Relaxed structures from a DFT study of an O vacancy near the interface of amorphous Al2O3 on amorphous InGa3Zn2O8

They can include metastable forms and reference structures, such as a clean host or a free molecule. Learned potentials proposed many of the starting structures, and made any amorphous part.

A periodic cell (Al52Ga30In10O157Zn20), relaxed in r2SCAN:
269
Lattice="11 0 0 0 11 0 0 0 25.3497" pbc="T T T"
Ga 8.549 4.258 0.162
O 7.931 9.376 0.188
O 0.041 9.757 0.226
In 2.615 3.926 0.471
Zn 3.531 0.619 0.711
O 5.68 7.208 0.66
Zn 7.463 0.325 0.76
Ga 3.574 7.44 0.912
O 1.581 7.853 0.945
Ga 5.579 5.249 0.97
O 9.146 5.827 0.959
O 3.727 5.556 1.089
O 5.711 3.208 1.181
Ga 9.469 9.26 1.17
O 9.109 3.091 1.449
In 0.249 6.222 1.365
O 2.906 2.217 1.643
Zn 0.036 2.808 1.587
O 0.252 0.875 1.691
O 3.181 10.037 1.689
Zn 1.31 9.748 1.946
O 6.144 0.339 2.187
O 8.866 10.71 2.193
O 0.923 4.369 2.292
O 9.956 7.887 2.298
Ga 6.019 2.118 2.601
Zn 8.395 6.479 2.721
O 4.001 7.838 2.72
O 6.056 5.547 2.776
O 7.308 8.088 3.044
Ga 10.229 0.427 3.272
Zn 8.822 3.669 3.255
Ga 5.694 7.326 3.347
Ga 3.822 9.816 3.405
Ga 2.843 2.008 3.47
O 0.958 6.696 3.605
O 0.339 9.873 3.64
In 7.227 10.099 3.589
O 7.366 2.46 3.787
O 4.648 2.564 3.846
Zn 4.832 4.612 3.916
Ga 10.75 8.066 3.999
O 2.87 0.314 4.078
Ga 1.318 4.747 4.063
O 10.014 2.03 4.218
O 8.754 5.295 4.225
Zn 2.817 7.103 4.209
O 5.368 9.715 4.391
O 1.792 2.925 4.615
O 3.12 5.226 4.615
O 8.782 10.781 4.885
O 2.913 8.86 4.981
O 5.177 7.198 5.142
Ga 8.29 1.609 5.181
Zn 1.636 10.359 5.159
Ga 5.418 2.447 5.589
O 5.922 4.235 5.596
O 10.102 8.005 5.67
O 0.54 4.752 5.78
O 6.606 1.092 5.948
Zn 10.669 2.978 5.916
Ga 4.569 8.816 5.969
In 7.839 5.041 6.158
Zn 4.837 5.842 6.412
O 8.706 2.913 6.481
In 2.424 3.883 6.582
Zn 10.789 6.338 6.669
In 9.193 9.637 6.702
O 0.619 10.296 6.739
O 4 2.412 6.753
O 4.518 10.434 6.967
O 7.141 9.194 7.167
Ga 6.306 10.818 7.315
O 0.917 2.508 7.459
O 9.223 5.707 7.486
O 1.37 7.048 7.544
O 6.363 5.998 7.627
O 3.683 5.087 7.75
Zn 1.511 0.656 7.762
O 4.251 8.036 7.755
Ga 0.894 8.751 7.839
O 8.905 0.314 8.059
Ga 4.441 1.915 8.467
In 8.046 2.253 8.493
O 10.141 8.904 8.521
O 6.14 1.172 8.626
Zn 2.961 6.714 8.718
In 6.238 7.828 8.742
Ga 3.884 9.78 8.67
O 3.146 0.721 8.901
Ga 5.486 4.83 8.956
O 2.084 9.454 9.001
O 7.148 4.016 9.183
Ga 0.374 2.757 9.258
Zn 8.794 5.168 9.271
O 9.652 3.244 9.545
O 5.515 9.698 9.609
O 0.275 0.883 9.738
O 4.529 3.284 9.678
O 1.661 3.967 9.81
Ga 9.611 10.929 9.771
O 4.889 6.317 9.931
O 7.828 7.263 9.968
Ga 9.539 7.916 9.954
O 10.176 6.256 10.336
Zn 1.923 0.028 10.379
Zn 6.314 0.237 10.543
O 8.208 0.997 10.556
O 2.307 6.928 10.722
Ga 3.111 3.342 10.833
O 9.789 9.485 11.024
In 0.844 5.433 11.16
O 3.036 9.847 11.382
O 2.465 1.772 11.56
In 9.12 2.598 11.644
Zn 7.77 6.297 11.735
Ga 4.332 6.425 11.709
O 5.338 1.05 12.044
O 0.003 3.526 11.961
O 3.514 4.69 12.046
Ga 2.226 8.354 11.962
O 8.234 4.479 12.181
O 6.015 6.921 12.386
Zn 3.681 0.234 12.55
Ga 1.067 1.585 12.811
O 10.281 1.119 12.858
Ga 9.829 9.094 12.858
O 8.475 7.821 12.985
O 0.635 8.343 13.013
O 3.485 7.495 13.051
O 0.659 5.643 13.284
Ga 6.183 1.882 13.405
O 1.955 0.098 13.526
Ga 6.701 8.237 13.515
O 8.026 2.137 13.652
O 5.984 3.69 13.7
Al 0.048 4.063 13.661
Zn 4.113 4.176 13.763
O 6.551 10.029 13.786
Al 7.83 4.085 13.854
O 1.266 2.871 14.097
Al 0.735 7.058 14.27
O 9.712 10.029 14.442
Ga 9.449 0.959 14.596
O 9.568 4.064 14.616
O 7.503 5.591 14.822
Al 3.751 7.506 14.866
O 5.512 1.363 15.119
O 4.211 5.705 15.055
O 5.791 7.605 15.109
O 3.379 9.321 15.116
Al 2.011 10.484 15.147
O 2.093 6.793 15.31
O 10.36 7.284 15.312
Al 6.479 10.848 15.312
O 3.295 3.433 15.511
Al 5.887 5.775 15.641
Al 8.812 6.483 15.706
O 8.074 0.378 15.911
O 10.557 1.917 15.938
Al 1.458 2.517 15.856
Al 2.563 5.125 15.897
Al 9.974 8.989 15.922
O 2.301 0.961 16.058
O 8.307 8.199 16.104
O 0.694 9.654 16.055
Al 4.806 2.704 16.162
O 0.859 4.287 16.183
Al 9.903 3.616 16.413
O 5.853 4.115 16.512
O 5.774 9.81 16.537
Al 6.627 8.204 16.718
Al 4.098 9.385 16.748
O 8.178 2.899 16.934
O 9.065 5.219 16.954
O 4.096 7.667 17.005
O 6.731 6.357 17.204
Al 7.399 4.436 17.363
Al 8.049 1.243 17.456
O 2.705 5.314 17.639
O 4.36 1.946 17.659
O 2.937 10.203 17.671
O 1.611 2.533 17.824
Al 1.185 9.617 17.785
Al 2.736 1.03 17.918
Al 2.944 6.986 18.142
O 10.269 9.104 18.143
O 6.608 0.653 18.308
O 10.367 3.486 18.284
Al 1.261 4.348 18.255
O 1.48 7.957 18.276
O 6.937 8.531 18.448
O 9.43 0.836 18.487
O 0.95 0.206 18.598
Al 10.997 1.82 18.552
O 0.217 5.732 18.696
Al 7.347 6.836 18.923
Al 10.839 7.443 19.019
O 7.629 4.74 19.109
Al 9.563 5.059 19.053
Al 5.19 1.559 19.193
O 9.078 6.866 19.17
Al 6.447 10.077 19.282
Al 9.536 10.264 19.325
O 4.808 9.349 19.589
O 3.453 0.941 19.682
O 3.591 6.794 19.753
O 2.019 4.218 20.036
O 6.055 2.874 20.133
O 6.065 6.411 20.076
O 8.012 10.11 20.175
O 0.543 1.911 20.276
Al 1.069 0.167 20.464
Al 6.233 4.671 20.5
O 5.747 0.421 20.593
Al 4.994 7.814 20.553
O 2.174 9.753 20.602
Al 3.868 10.451 20.658
O 9.829 4.786 20.849
Al 3.061 5.472 20.771
O 0.261 7.517 20.751
O 10.51 10.344 20.761
Al 1.461 3.022 21.225
O 4.471 4.561 21.372
Al 6.613 1.744 21.466
Al 1.837 8.155 21.538
O 6.335 8.519 21.584
Al 0.223 5.828 21.657
O 3.717 8.257 21.821
Al 7.61 9.615 21.812
O 1.984 6.285 21.895
O 8.315 2.246 21.951
O 7.272 4.824 22.033
Al 8.862 3.979 22.089
O 1.063 0.426 22.27
O 2.782 2.383 22.312
O 0.643 4.036 22.385
O 3.98 10.894 22.492
O 9.13 9.127 22.636
Al 10.701 10.204 22.552
Al 4.219 3.364 22.659
O 7.13 0.113 22.775
O 5.704 2.411 22.842
Al 2.533 0.742 23.077
O 10.27 6.263 23.078
O 0.914 8.883 23.071
Al 9.202 7.516 23.222
Al 6.648 5.737 23.425
O 5.105 6.4 23.369
Al 4.467 7.986 23.358
Al 8.451 1.274 23.474
Al 5.436 10.853 23.527
O 9.968 0.431 23.833
O 9.373 3.811 23.846
O 7.686 7.111 23.946
Al 0.167 3.911 24.04
O 5.628 9.191 24.076
O 4.158 3.54 24.409
O 3.232 8.254 24.58
O 2.013 0.043 24.672
Al 1.586 8.954 24.732
Al 5.756 2.58 24.788
O 5.025 0.888 24.883
O 7.507 1.807 24.852
O 0.627 2.432 24.928
O 6.788 4.638 24.853
Al 6.733 8.206 25.043
O 0.999 5.055 25.068
Al 0.306 0.653 25.188

A periodic cell (Al52Ga30In10O157Zn20), relaxed in r2SCAN:
269
Lattice="11 0 0 0 11 0 0 0 25.3497" pbc="T T T"
O 0.645 10.019 0.043
Ga 8.382 3.958 0.184
In 2.473 3.795 0.362
O 7.513 9.386 0.419
Zn 7.252 0.306 0.602
Zn 3.642 0.699 0.713
O 5.519 7.087 0.68
Ga 9.367 8.926 0.815
Ga 5.476 5.136 0.97
O 9.033 5.526 1.044
Ga 3.466 7.252 0.97
O 1.502 7.759 1.062
O 5.751 3.153 1.187
O 3.62 5.379 1.17
In 0.094 6.187 1.413
O 8.891 2.874 1.595
Zn 10.84 2.869 1.634
O 0.32 0.992 1.666
O 2.988 2.294 1.718
O 3.298 10.098 1.695
Zn 1.404 9.773 1.829
O 8.995 10.443 2.08
O 6.211 0.374 2.237
O 0.696 4.39 2.414
O 9.855 7.724 2.371
Ga 6.024 2.121 2.646
Zn 8.334 6.362 2.725
O 3.912 7.78 2.746
O 5.972 5.459 2.792
Ga 10.266 0.338 3.054
O 7.243 7.921 3.098
Zn 8.687 3.655 3.296
Ga 5.601 7.243 3.327
Ga 3.852 9.843 3.414
In 7.293 9.954 3.374
Ga 2.812 2.008 3.492
O 0.394 9.828 3.555
O 0.963 6.698 3.767
O 4.632 2.548 3.896
Zn 4.74 4.571 3.931
O 7.259 2.46 3.971
Ga 10.723 8.073 3.958
O 2.879 0.323 4.117
Ga 1.248 4.779 4.115
O 9.992 1.8 4.218
O 8.723 5.23 4.298
Zn 2.798 7.112 4.305
O 5.422 9.706 4.36
O 1.732 2.9 4.645
O 3.074 5.185 4.703
O 8.605 10.631 4.91
O 2.936 8.892 5.015
O 5.109 7.185 5.148
Zn 1.594 10.338 5.098
Ga 8.313 1.479 5.184
Ga 5.5 2.451 5.58
O 5.903 4.263 5.637
O 10.12 8.009 5.663
Zn 10.743 2.847 5.811
O 0.51 4.69 5.848
Ga 4.604 8.839 5.947
O 6.668 1.155 6.145
In 7.823 4.967 6.202
Zn 4.809 5.848 6.431
O 8.792 2.836 6.46
In 2.438 3.851 6.569
Zn 10.756 6.313 6.634
In 9.121 9.561 6.677
O 0.581 10.302 6.685
O 4.059 2.43 6.759
O 4.537 10.431 6.978
O 7.099 9.149 7.228
O 0.959 2.442 7.449
Ga 6.313 10.795 7.38
O 9.176 5.744 7.49
O 1.347 7.043 7.497
O 6.322 6.004 7.658
Zn 1.536 0.583 7.755
O 3.649 5.079 7.769
O 4.222 8.036 7.774
Ga 0.864 8.746 7.754
O 8.869 0.247 8.061
In 8.045 2.2 8.434
Ga 4.458 1.909 8.469
O 10.123 8.86 8.469
O 6.132 1.14 8.711
Zn 2.91 6.712 8.705
Ga 3.865 9.772 8.664
In 6.189 7.811 8.781
O 3.158 0.727 8.906
Ga 5.456 4.819 8.945
O 2.035 9.518 8.906
O 7.131 3.971 9.062
Ga 0.369 2.726 9.216
Zn 8.777 5.117 9.255
O 9.642 3.205 9.51
O 5.48 9.682 9.638
O 0.255 0.867 9.72
O 4.52 3.282 9.685
O 1.637 3.942 9.801
Ga 9.601 10.913 9.764
Ga 9.523 7.89 9.905
O 4.876 6.29 9.964
O 7.803 7.286 9.978
O 10.12 6.221 10.322
Zn 1.911 0.043 10.371
Zn 6.298 0.224 10.57
O 8.214 0.97 10.558
O 2.19 6.93 10.65
Ga 3.092 3.338 10.83
O 9.809 9.46 10.977
In 0.798 5.411 11.147
O 2.994 9.825 11.344
O 2.45 1.76 11.546
In 9.125 2.576 11.637
Zn 7.813 6.307 11.739
Ga 4.399 6.385 11.754
Ga 2.21 8.312 11.921
O 10.985 3.531 11.957
O 3.51 4.681 12.046
O 5.314 1.026 12.056
O 8.218 4.462 12.138
O 6.056 6.915 12.403
Zn 3.67 0.18 12.549
O 10.292 1.11 12.835
Ga 1.077 1.566 12.825
Ga 9.846 9.098 12.824
O 3.492 7.483 13.008
O 8.491 7.837 12.958
O 0.633 8.331 12.989
O 0.634 5.64 13.266
Ga 6.175 1.874 13.402
O 1.96 0.079 13.531
Ga 6.728 8.247 13.531
O 8.022 2.122 13.617
O 5.984 3.687 13.661
Al 0.048 4.054 13.669
Al 7.826 4.093 13.827
Zn 4.109 4.16 13.773
O 6.572 10.044 13.779
O 1.284 2.87 14.082
Al 0.718 7.052 14.257
O 9.716 10.038 14.399
Ga 9.445 0.965 14.585
O 9.55 4.038 14.591
O 7.505 5.614 14.78
Al 3.752 7.513 14.853
O 4.222 5.715 15.034
O 5.525 1.373 15.117
O 5.793 7.623 15.098
O 3.371 9.32 15.105
Al 2.007 10.488 15.172
O 2.093 6.79 15.271
O 10.345 7.292 15.296
Al 6.492 10.857 15.315
O 3.305 3.441 15.508
Al 5.898 5.794 15.633
Al 8.791 6.498 15.719
O 8.093 0.372 15.914
O 10.554 1.921 15.902
Al 1.448 2.521 15.859
Al 2.562 5.131 15.886
Al 9.967 9.007 15.881
O 2.3 0.977 16.057
O 0.853 4.289 16.146
O 8.305 8.231 16.089
O 0.665 9.682 16.072
Al 4.815 2.711 16.17
Al 9.887 3.604 16.412
O 5.869 4.129 16.491
O 5.763 9.82 16.516
Al 6.627 8.233 16.729
Al 4.093 9.392 16.748
O 8.176 2.877 16.947
O 9.05 5.202 16.92
O 4.093 7.67 16.985
O 6.751 6.385 17.179
Al 7.405 4.422 17.369
Al 8.065 1.22 17.483
O 2.697 5.329 17.622
O 2.916 10.212 17.648
O 4.375 1.946 17.657
O 1.605 2.549 17.829
Al 1.161 9.638 17.82
Al 2.739 1.039 17.937
Al 2.94 7.002 18.135
O 10.292 9.133 18.211
O 6.629 0.625 18.327
O 10.364 3.492 18.291
Al 1.249 4.371 18.254
O 1.477 7.964 18.251
O 9.447 0.843 18.525
O 6.943 8.557 18.453
O 0.965 0.236 18.646
Al 0.006 1.838 18.614
O 0.191 5.75 18.64
Al 7.346 6.861 18.922
Al 10.832 7.455 19.006
O 7.629 4.755 19.102
Al 9.558 5.08 19.07
O 9.074 6.878 19.132
Al 5.212 1.545 19.194
Al 6.478 10.069 19.383
Al 9.566 10.282 19.401
O 4.81 9.365 19.597
O 3.487 0.932 19.674
O 3.572 6.831 19.748
O 1.97 4.276 20.016
O 6.052 6.432 20.047
O 6.051 2.893 20.113
O 8.057 10.086 20.243
O 0.539 1.934 20.34
Al 1.075 0.184 20.537
Al 6.21 4.697 20.49
O 5.792 0.437 20.612
Al 5.004 7.835 20.569
O 2.173 9.756 20.581
O 0.256 7.521 20.731
Al 3.864 10.45 20.671
Al 3.031 5.507 20.756
O 9.809 4.84 20.873
O 10.522 10.377 20.851
Al 1.403 3.13 21.242
O 4.463 4.61 21.322
Al 6.616 1.783 21.457
Al 1.834 8.166 21.507
O 6.356 8.556 21.551
Al 0.161 5.928 21.723
O 3.71 8.273 21.823
O 8.317 2.243 21.938
O 1.972 6.311 21.905
Al 7.715 9.523 21.891
O 7.241 4.83 22.013
Al 8.822 3.995 22.083
O 2.802 2.508 22.182
O 1.154 0.38 22.345
O 0.607 4.122 22.431
O 4.01 10.96 22.48
Al 4.234 3.442 22.632
Al 10.741 10.179 22.654
O 5.7 2.453 22.82
O 9.194 9.072 22.773
O 7.181 0.048 22.854
Al 2.626 0.932 23.019
O 0.943 8.801 23.041
O 10.285 6.291 23.232
O 5.11 6.349 23.33
Al 6.686 5.749 23.436
Al 4.343 7.871 23.377
Al 8.499 1.261 23.458
Al 5.456 10.774 23.51
O 9.272 3.896 23.841
Al 9.346 7.622 23.819
O 10.039 0.492 23.86
Al 0.023 4.258 24.061
O 7.641 7.122 24.06
O 5.449 9.107 24.061
O 4.128 3.502 24.398
O 3.106 7.997 24.608
O 2.276 0.951 24.697
Al 5.781 2.61 24.735
Al 1.437 8.573 24.733
O 7.59 1.932 24.819
O 6.685 4.564 24.821
O 5.254 0.83 24.919
O 0.439 2.744 25.037
Al 0.507 0.854 25.144
O 1.028 5.241 25.116
Al 6.537 8.146 25.072

A periodic cell (Al52Ga30In10O157Zn20, charge +2), relaxed in r2SCAN:
269
Lattice="11 0 0 0 11 0 0 0 25.3497" pbc="T T T"
Ga 8.543 4.244 0.191
O 7.908 9.363 0.234
O 0.027 9.753 0.261
In 2.615 3.922 0.463
Zn 3.502 0.623 0.708
O 5.691 7.215 0.732
Zn 7.415 0.292 0.759
Ga 3.573 7.431 0.913
Ga 5.574 5.247 0.982
O 9.145 5.795 1.03
O 1.567 7.841 0.958
O 3.72 5.548 1.113
O 5.709 3.197 1.204
Ga 9.455 9.26 1.191
In 0.239 6.221 1.386
O 9.092 3.075 1.487
Zn 0.027 2.819 1.58
O 0.23 0.887 1.702
O 2.884 2.225 1.659
O 3.154 10.057 1.716
Zn 1.294 9.723 1.946
O 6.137 0.328 2.221
O 8.846 10.691 2.236
O 0.876 4.376 2.333
O 9.943 7.883 2.315
Ga 6.015 2.109 2.616
O 3.972 7.84 2.727
O 6.043 5.537 2.8
Zn 8.381 6.462 2.768
O 7.307 8.062 3.123
Ga 10.224 0.43 3.26
Zn 8.782 3.662 3.272
Ga 5.667 7.323 3.337
Ga 3.799 9.816 3.421
Ga 2.835 2.007 3.48
O 0.942 6.701 3.641
O 0.324 9.877 3.643
In 7.209 10.081 3.609
O 7.349 2.439 3.824
O 4.64 2.561 3.859
Zn 4.817 4.608 3.93
Ga 10.739 8.077 4.007
O 2.861 0.321 4.106
Ga 1.299 4.743 4.087
Zn 2.811 7.097 4.231
O 9.999 1.982 4.263
O 8.725 5.261 4.271
O 5.348 9.702 4.398
O 1.781 2.915 4.628
O 3.102 5.211 4.627
O 8.732 10.748 4.931
O 2.882 8.865 4.987
O 5.115 7.189 5.137
Ga 8.273 1.576 5.209
Zn 1.617 10.375 5.169
Ga 5.413 2.436 5.593
O 5.905 4.226 5.616
O 10.052 7.989 5.654
O 0.521 4.724 5.802
Zn 10.649 2.957 5.941
O 6.585 1.082 5.979
Ga 4.535 8.809 5.979
In 7.798 5.005 6.203
Zn 4.787 5.85 6.423
O 8.7 2.872 6.51
In 2.405 3.851 6.587
Zn 10.754 6.326 6.667
In 9.163 9.613 6.723
O 0.547 10.289 6.704
O 4 2.419 6.758
O 4.486 10.426 6.963
O 7.111 9.191 7.164
Ga 6.264 10.802 7.346
O 1.378 7.044 7.446
O 0.914 2.47 7.467
O 9.202 5.675 7.489
O 6.315 6.009 7.629
O 3.632 5.082 7.745
Zn 1.454 0.583 7.823
O 4.21 8.034 7.777
Ga 0.868 8.723 7.786
O 8.905 0.278 8.103
Ga 4.43 1.925 8.476
In 8.043 2.224 8.53
O 10.124 8.79 8.455
O 6.128 1.182 8.631
Zn 2.897 6.689 8.737
Ga 3.847 9.789 8.676
In 6.195 7.831 8.753
O 3.143 0.732 8.901
O 2.018 9.538 8.908
Ga 5.461 4.835 8.964
O 7.129 4.01 9.1
Ga 0.37 2.751 9.263
Zn 8.769 5.147 9.285
O 9.649 3.233 9.557
O 5.511 9.73 9.566
O 0.268 0.88 9.733
O 4.507 3.3 9.674
O 1.632 3.967 9.822
Ga 9.591 10.966 9.83
Ga 9.508 7.908 9.936
O 4.855 6.311 9.951
O 7.788 7.295 9.957
Zn 1.935 0.052 10.4
O 10.083 6.235 10.376
Zn 6.293 0.246 10.555
O 8.19 1.029 10.568
O 2.128 6.931 10.624
Ga 3.088 3.348 10.841
O 9.792 9.485 10.984
In 0.761 5.405 11.201
O 3.043 9.796 11.305
O 2.454 1.75 11.519
In 9.149 2.613 11.697
Zn 7.837 6.311 11.743
Ga 4.429 6.373 11.764
Ga 2.212 8.303 11.896
O 5.319 1.024 12.048
O 0 3.541 12.049
O 3.536 4.68 12.046
O 8.185 4.463 12.145
O 6.075 6.909 12.403
Zn 3.691 0.151 12.544
O 10.282 1.058 12.81
Ga 1.063 1.536 12.784
Ga 9.856 9.113 12.844
O 3.492 7.472 12.988
O 8.501 7.844 12.955
O 0.637 8.339 12.979
O 0.691 5.645 13.3
Ga 6.179 1.86 13.407
O 1.964 0.037 13.482
Ga 6.737 8.239 13.537
O 8.025 2.112 13.627
O 5.976 3.67 13.687
Al 0.144 4.066 13.822
Zn 4.097 4.131 13.775
Al 7.818 4.089 13.837
O 6.552 10.029 13.784
O 1.352 2.785 14.043
Al 0.733 7.076 14.265
O 9.713 10.029 14.433
Ga 9.443 0.949 14.583
O 9.537 4.041 14.587
O 7.496 5.597 14.804
Al 3.754 7.501 14.827
O 4.202 5.7 15.025
O 5.51 1.355 15.119
O 5.781 7.603 15.099
O 3.394 9.31 15.092
Al 2.016 10.465 15.128
O 2.101 6.824 15.293
O 10.352 7.287 15.3
Al 6.476 10.84 15.318
O 3.296 3.431 15.52
Al 5.877 5.771 15.632
Al 8.807 6.481 15.7
Al 1.489 2.506 15.816
O 8.072 0.373 15.91
O 10.56 1.915 15.9
O 0.817 4.295 15.893
Al 2.528 5.133 15.858
Al 9.968 8.988 15.92
O 2.307 0.942 16.041
O 0.698 9.641 16.04
O 8.294 8.2 16.085
Al 4.809 2.7 16.165
Al 9.885 3.61 16.382
O 5.854 4.114 16.502
O 5.769 9.802 16.541
Al 6.62 8.196 16.717
Al 4.093 9.363 16.737
O 8.181 2.899 16.936
O 9.068 5.218 16.945
O 4.093 7.647 17.009
O 6.731 6.352 17.197
Al 7.397 4.437 17.359
Al 8.045 1.243 17.453
O 2.622 5.301 17.607
O 4.357 1.945 17.66
O 2.94 10.19 17.663
O 1.61 2.57 17.769
Al 1.184 9.613 17.772
Al 2.736 1.022 17.9
Al 2.925 6.969 18.133
O 10.264 9.11 18.135
O 10.399 3.501 18.249
O 6.605 0.66 18.313
O 1.47 7.954 18.283
Al 1.286 4.328 18.381
O 6.935 8.525 18.447
O 9.43 0.839 18.482
Al 10.998 1.819 18.521
O 0.965 0.22 18.573
O 0.233 5.718 18.763
Al 7.346 6.831 18.918
Al 10.835 7.446 19.029
O 7.628 4.739 19.108
Al 9.559 5.056 19.052
Al 5.184 1.568 19.198
O 9.08 6.862 19.157
Al 6.44 10.077 19.263
Al 9.52 10.264 19.32
O 4.811 9.347 19.606
O 3.441 0.947 19.68
O 3.591 6.764 19.738
O 2.06 4.187 20.076
O 6.073 6.414 20.088
O 0.556 1.923 20.247
O 6.042 2.882 20.154
O 7.995 10.099 20.178
Al 1.07 0.173 20.448
Al 6.239 4.676 20.513
O 5.733 0.427 20.603
Al 4.985 7.808 20.552
O 2.176 9.76 20.618
O 10.507 10.355 20.748
Al 3.871 10.466 20.655
Al 3.071 5.476 20.803
O 0.235 7.535 20.769
O 9.815 4.777 20.856
Al 1.46 2.996 21.257
O 4.483 4.582 21.422
Al 6.604 1.746 21.477
Al 1.823 8.156 21.541
O 6.306 8.503 21.637
Al 0.203 5.829 21.651
O 3.701 8.212 21.827
Al 7.586 9.61 21.814
O 1.958 6.279 21.893
O 8.306 2.243 21.977
Al 8.857 3.975 22.107
O 7.27 4.826 22.057
O 1.046 0.448 22.264
O 2.786 2.375 22.343
O 0.627 4.021 22.397
Al 10.69 10.21 22.538
O 3.972 10.875 22.508
O 9.117 9.131 22.632
Al 4.223 3.359 22.678
O 7.119 0.104 22.792
O 5.702 2.399 22.87
Al 2.522 0.724 23.075
O 10.264 6.255 23.089
O 0.902 8.894 23.08
Al 9.189 7.509 23.186
Al 6.652 5.735 23.45
Al 4.47 7.994 23.361
Al 8.437 1.259 23.488
O 5.113 6.412 23.473
Al 5.427 10.849 23.541
O 9.961 0.424 23.85
O 9.362 3.816 23.879
O 7.701 7.105 23.975
Al 0.155 3.918 24.051
O 5.615 9.194 24.116
O 4.162 3.534 24.433
O 3.226 8.255 24.596
O 1.993 0.036 24.681
Al 1.576 8.951 24.734
Al 5.754 2.564 24.807
O 5.024 0.875 24.915
O 7.503 1.79 24.88
O 6.792 4.643 24.892
O 0.62 2.439 24.951
O 0.986 5.05 25.101
Al 6.72 8.189 25.054
Al 0.289 0.654 25.192
